Relaxed surfaces of CN6Ti4 (Immm)

Miller indices refer to the conventional cell with roughly a = 4.1 Å, b = 3.0 Å, c = 19.7 Å. A slab's termination, or an adsorbate's site, needn't be the most stable one. Unless it was free, the lattice is the bulk crystal's, which may come from another functional.

A (100) slab (5 C, 30 N and 20 Ti atoms), relaxed in r2SCAN:
55
Lattice="3.062 0 0 0 19.893 0 0 0 22.8774" pbc="T T F"
C 0 0 7.077
N 0 1.223 7.071
N 0 18.67 7.071
N 0 4.005 7.302
N 0 15.888 7.302
Ti 1.531 5.71 7.422
N 0 6.829 7.399
N 0 13.064 7.399
Ti 1.531 14.183 7.422
Ti 1.531 2.695 7.536
Ti 1.531 17.198 7.536
N 1.531 8.726 9.348
C 1.531 9.947 9.347
N 1.531 11.167 9.348
N 1.531 2.774 9.365
N 1.531 5.712 9.367
Ti 0 7.248 9.381
Ti 0 12.645 9.381
N 1.531 14.181 9.367
N 1.531 17.119 9.365
Ti 0 4.169 9.463
Ti 0 15.724 9.463
C 0 0 11.439
N 0 1.216 11.439
Ti 1.531 2.663 11.439
N 0 4.135 11.439
Ti 1.531 5.737 11.439
N 0 7.004 11.439
N 0 12.889 11.439
Ti 1.531 14.156 11.439
N 0 15.758 11.439
Ti 1.531 17.23 11.439
N 0 18.677 11.439
Ti 0 4.169 13.414
Ti 0 15.724 13.414
N 1.531 2.774 13.512
N 1.531 5.712 13.511
Ti 0 7.248 13.497
N 1.531 8.726 13.529
C 1.531 9.947 13.531
N 1.531 11.167 13.529
Ti 0 12.645 13.497
N 1.531 14.181 13.511
N 1.531 17.119 13.512
Ti 1.531 2.695 15.342
Ti 1.531 17.198 15.342
Ti 1.531 5.71 15.456
N 0 6.829 15.479
N 0 13.064 15.479
Ti 1.531 14.183 15.456
N 0 4.005 15.576
N 0 15.888 15.576
C 0 0 15.8
N 0 1.223 15.806
N 0 18.67 15.806

A (101) slab (3 C, 18 N and 12 Ti atoms, net moment 0.7 μB), relaxed in r2SCAN with the first 11 atoms held:
33
Lattice="3.062 0 0 1.531 10.1544 0 0 0 25.5414" pbc="T T F"
N 3.062 7.711 11.355
Ti 1.531 6.495 11.605
N 3.062 4.899 11.933
Ti 1.531 3.44 12.233
N 3.062 2.015 12.526
C 3.062 0.823 12.771
N 1.531 9.785 13.016
Ti 3.062 8.361 13.308
N 1.531 6.901 13.608
Ti 3.062 5.306 13.936
N 1.531 4.09 14.186
N 3.062 6.714 7.409
Ti 1.531 5.626 7.663
N 3.062 3.929 7.914
N 3.062 1.185 8.307
Ti 1.531 2.705 8.411
C 1.531 10.153 8.615
N 1.531 8.975 8.923
Ti 3.062 7.523 9.264
N 1.531 6.048 9.579
Ti 3.062 4.561 9.961
N 1.531 3.197 10.194
N 3.062 8.603 15.348
Ti 1.531 7.24 15.58
N 3.062 5.752 15.962
Ti 1.531 4.278 16.278
N 3.062 2.826 16.618
C 3.062 1.648 16.927
Ti 3.062 9.096 17.13
N 3.062 0.462 17.235
N 1.531 7.871 17.628
Ti 3.062 6.175 17.879
N 1.531 5.087 18.132

A (015) slab (5 C, 30 N and 20 Ti atoms), relaxed in r2SCAN:
55
Lattice="4.0887 0 0 -2.0443 12.5512 0 0 0 25.8908" pbc="T T F"
N 0 9.213 7.505
N 2.044 11.495 7.675
Ti 2.044 9.483 7.857
Ti 0 7.438 8.108
N 2.044 7.393 8.083
C 0 0.027 8.189
N 0 5.228 8.274
Ti 2.044 5.29 8.468
Ti 0 3.184 8.638
N 2.044 3.311 8.555
N 0 1.136 8.755
N 2.044 9.678 9.871
N 0 7.498 10.035
Ti 2.044 7.61 10.221
N 2.044 5.52 10.449
Ti 0 5.559 10.482
C 2.044 10.707 10.526
N 0 3.343 10.608
Ti 2.044 3.348 10.647
Ti 0 1.203 10.897
N 2.044 1.394 11.046
N 2.044 11.721 11.185
N 2.044 7.778 12.32
N 0 5.551 12.469
Ti 2.044 5.739 12.516
Ti 0 3.65 12.881
N 2.044 3.61 12.885
C 2.044 8.816 12.945
Ti 2.044 1.431 13.009
N 0 1.471 13.006
Ti 2.044 11.893 13.375
N 0 12.081 13.422
N 2.044 9.854 13.571
N 2.044 5.911 14.706
N 0 3.687 14.845
Ti 2.044 3.879 14.994
Ti 0 1.733 15.244
N 2.044 1.738 15.283
C 2.044 6.925 15.365
Ti 0 12.073 15.409
N 2.044 12.112 15.442
Ti 2.044 10.022 15.67
N 0 10.134 15.856
N 2.044 7.955 16.02
N 2.044 3.945 17.136
N 0 1.77 17.336
Ti 2.044 1.897 17.253
Ti 2.044 12.342 17.423
N 0 12.404 17.617
C 2.044 5.054 17.702
Ti 0 10.194 17.783
N 2.044 10.239 17.807
Ti 2.044 8.149 18.034
N 2.044 6.137 18.216
N 0 8.42 18.386
